Relaxed crystal structures

AcOF (P4/nmm), relaxed in HSE06:
{"group": "P4/nmm", "origin": 2, "cell": {"a": 4.215, "c": 6.043}, "sites": [["Ac", "2c", 0.25, 0.25, 0.2158], ["O", "2a", 0.75, 0.25, 0], ["F", "2b", 0.75, 0.25, 0.5]]}

ScOF (I41md), relaxed in HSE06:
{"group": "I4_1md", "cell": {"a": 4.01, "c": 10.38}, "sites": [["Sc", "4a", 0, 0, 0], ["O", "4a", 0, 0, 0.1906], ["F", "4a", 0, 0, 0.7785]]}

ScOF (I-4m2), relaxed in HSE06:
{"group": "I-4m2", "cell": {"a": 3.998, "c": 10.489}, "sites": [["Sc", "2a", 0, 0, 0], ["Sc", "2c", 0, 0.5, 0.25], ["F", "4e", 0, 0, 0.216], ["O", "4f", 0, 0.5, 0.0584]]}

LaOF (P42/mmc), relaxed in HSE06:
{"group": "P4_2/mmc", "cell": {"a": 4.03, "c": 5.805}, "sites": [["La", "2c", 0, 0.5, 0], ["O", "2e", 0, 0, 0.25], ["F", "2f", 0.5, 0.5, 0.25]]}
